Relaxed surfaces of AgLiAlBS4 (I-4)

Miller indices refer to the conventional cell with roughly a = 5.5 Å, c = 9.5 Å. A slab's termination, or an adsorbate's site, needn't be the most stable one. Unless it was free, the lattice is the bulk crystal's, which may come from another functional.

A (101) slab (3 Ag, 3 Al, 3 B, 3 Li and 12 S atoms), relaxed in r2SCAN with the first 8 atoms held:
24
Lattice="5.537 0 0 -2.7685 5.497 0 0 0 27.9249" pbc="T T F"
Ag 2.768 2.708 11.983
S 1.044 0.937 12.404
Li 0 4.76 13.179
S 4.024 2.979 14.137
Al 0 1.314 14.375
S 1.724 4.91 15.018
B 2.768 3.366 15.571
S 1.512 1.927 15.941
S 0.761 3.553 7.462
Ag 2.566 5.004 7.755
Li 2.517 2.169 8.552
S 1.313 0.279 9.39
Al 0.075 4.042 9.501
S -1.05 2.187 10.22
B -0.013 0.649 10.802
S 1.506 4.708 11.158
Ag 0.056 5.426 16.825
S -1.734 3.67 17.165
Li 0.03 2.166 18.017
S 4.209 0.31 18.947
Al 2.79 3.93 19.177
B 2.542 0.447 19.709
S 1.691 2.07 19.891
S -0.989 4.46 20.452

A (110) slab (6 Ag, 6 Al, 6 B, 6 Li and 24 S atoms), relaxed in r2SCAN:
48
Lattice="7.8304 0 0 0 9.498 0 0 0 26.1457" pbc="T T F"
S 4.237 8.927 7.075
S 0.687 3.623 7.28
Li 3.622 6.83 7.69
B 1.315 2.374 8.202
Ag 6.457 8.604 8.55
S 6.1 6.065 8.62
Al 3.875 0.154 9.062
S 1.687 1.082 9.214
Al 7.778 4.806 9.232
S 1.857 6.048 9.433
S 5.678 1.446 9.488
Ag 4.156 4.995 9.619
S 3.608 8.189 10.847
S 7.476 3.469 11.022
B 1.967 7.15 11.033
Li 5.918 7.062 11.068
S 0.349 8.217 11.112
B 5.87 2.342 11.157
Li 1.871 2.48 11.367
S 4.197 3.348 11.392
S 2.113 6.065 12.679
S 6.047 1.292 12.774
Ag 3.887 0.001 12.959
Al 0.03 9.467 12.971
Al 3.885 4.718 13.175
Ag 0.028 4.75 13.186
S 5.699 6.041 13.372
S 1.803 1.316 13.467
Li 2.045 7.229 14.779
S 7.548 8.097 14.754
S 3.566 3.468 15.033
B 5.876 7.091 14.988
Li 5.828 2.313 15.078
B 1.948 2.401 15.113
S 4.27 8.218 15.124
S 0.307 3.44 15.299
Ag 7.59 0.246 16.527
S 2.058 1.299 16.712
S 6.068 6.195 16.658
Al 3.968 0.057 16.914
S 2.228 5.831 16.932
Al 0.04 4.903 17.084
S 5.646 1.317 17.526
Ag 5.289 3.855 17.596
B 2.6 7.123 17.944
Li 0.294 2.081 18.456
S 3.229 8.372 18.866
S 7.508 4.178 19.071

A (102) slab (6 Ag, 6 Al, 6 B, 6 Li and 24 S atoms), relaxed in r2SCAN with the first 16 atoms held:
48
Lattice="5.537 0 0 0 14.5891 0 0 0 23.9161" pbc="T T F"
S 1.044 13.768 10.805
S 1.512 3.158 10.866
Ag 2.768 0.99 10.988
B 2.768 4.638 10.988
S 1.724 6.278 10.972
Al 2.768 8.285 10.988
Li 2.768 11.932 10.988
S 1.256 9.936 11.309
S 3.813 4.372 12.607
S 4.281 8.351 12.669
Li 0 2.536 12.79
Ag 0 6.183 12.79
B 0 9.831 12.79
S 4.493 11.472 12.774
Al 0 13.478 12.79
S 4.024 0.54 13.111
S 0.953 3.244 7.111
S 1.794 10.467 7.069
S 1.435 7.477 7.158
S 1.098 14.082 7.61
Li 2.513 1.569 7.662
Ag 2.25 5.233 7.695
B 2.356 8.827 7.804
Al 2.433 12.39 7.962
Li 5.486 6.672 9.008
S 3.778 8.722 9.014
Al 0.074 3.114 9.083
Ag 0.21 10.443 9.066
S 4.29 12.499 9.123
S 4.471 1.098 9.179
B 5.507 14.094 9.196
S 4.014 4.737 9.479
S 1.106 9.596 14.366
S 1.544 13.458 14.446
Li 2.699 7.766 14.517
S 1.681 2.056 14.565
Al 2.71 4.019 14.566
B 2.803 0.376 14.669
Ag 3.017 11.368 14.914
S 1.295 5.838 14.964
B 5.185 5.816 15.748
Ag 5.246 1.888 15.996
Al 5.124 9.401 15.966
S 4.289 4.274 16.171
S 3.587 0.17 16.335
Li 5.297 13.093 16.259
S 4.351 7.332 16.388
S 4.264 10.997 17.049

A (123) slab (12 Ag, 12 Al, 12 B, 12 Li and 48 S atoms), relaxed in r2SCAN with the first 36 atoms held:
96
Lattice="12.3096 0 0 -2.4906 12.1279 0 0 0 26.1029" pbc="T T F"
Li 1.761 11.737 11.101
Li 7.915 11.737 11.101
S 4.971 2.022 11.293
S 11.125 2.022 11.293
Al -1.317 9.841 11.589
Al 4.838 9.841 11.589
B 1.761 7.945 12.076
B 7.915 7.945 12.076
S 2.671 9.659 12.21
S 8.825 9.659 12.21
S -0.51 11.865 12.198
S 5.645 11.865 12.198
Ag 4.838 6.049 12.564
Ag 10.993 6.049 12.564
S -0.089 8.235 12.604
S 6.066 8.235 12.604
Li 1.761 4.153 13.051
Li 7.915 4.153 13.051
S 2.48 6.566 13.244
S 8.635 6.566 13.244
Al 4.838 2.257 13.539
Al 10.993 2.257 13.539
B 1.761 0.362 14.027
B 7.915 0.362 14.027
S -0.51 4.281 14.149
S 5.645 4.281 14.149
S 2.671 2.075 14.16
S 8.825 2.075 14.16
Ag 2.347 10.594 14.514
Ag 8.502 10.594 14.514
S -0.089 0.652 14.554
S 6.066 0.652 14.554
Li -0.73 8.698 15.002
Li 5.425 8.698 15.002
S -0.011 11.11 15.194
S 6.144 11.11 15.194
S 1.495 5.22 7.42
S 7.545 5.892 7.436
Li 0.463 3.145 7.487
Li 3.819 5.224 7.896
S 1.312 0.702 8.009
S 7.451 0.753 7.976
S 10.474 2.923 8.243
S 4.46 2.877 8.298
Ag 6.504 8.035 8.298
Al 9.627 0.952 8.534
Li 9.693 6.532 8.628
S 2.312 11.312 8.635
Al 3.477 1.01 8.689
S 8.383 11.229 8.686
B -2.085 11.404 8.733
B 4.2 11.407 8.716
Ag 1.109 9.181 9.108
S -1.272 9.854 9.266
S 5.086 9.92 9.285
Al 7.26 5.354 9.549
Al 1.165 5.325 9.559
B 4.252 3.465 10.142
B 10.374 3.484 10.117
S -1.051 5.179 10.199
S 5.08 5.174 10.203
S 2.029 7.307 10.272
S 8.065 7.37 10.284
Ag 7.405 1.461 10.51
Ag 1.262 1.489 10.562
S 8.499 3.705 10.632
S 2.372 3.695 10.699
Al 2.321 6.778 15.52
Al 8.436 6.776 15.516
B -0.803 4.834 16.011
B 5.335 4.824 16.039
S 0.1 6.636 15.954
S 6.24 6.634 15.956
S 9.381 8.823 16.178
S 3.26 8.861 16.19
Ag 8.145 2.856 16.516
S 3.495 5.191 16.5
S 9.645 5.155 16.459
Ag 2.214 2.99 16.626
Li 11.668 1.337 17.134
S -0.099 3.725 17.306
S 6.039 3.745 17.337
Al -0.103 11.587 17.443
Al 6.064 11.62 17.417
Li 5.206 1.532 17.502
B 2.832 10.03 17.564
B 8.942 9.97 17.563
Ag 0.207 8.009 17.837
Ag 6.221 8.025 17.837
S 9.427 1.346 18.089
S -2.243 11.221 18.2
S 3.92 11.341 18.173
S 3.009 1.327 18.26
Li 10.109 3.59 18.35
S 1.247 9.991 18.525
S 7.336 9.983 18.5
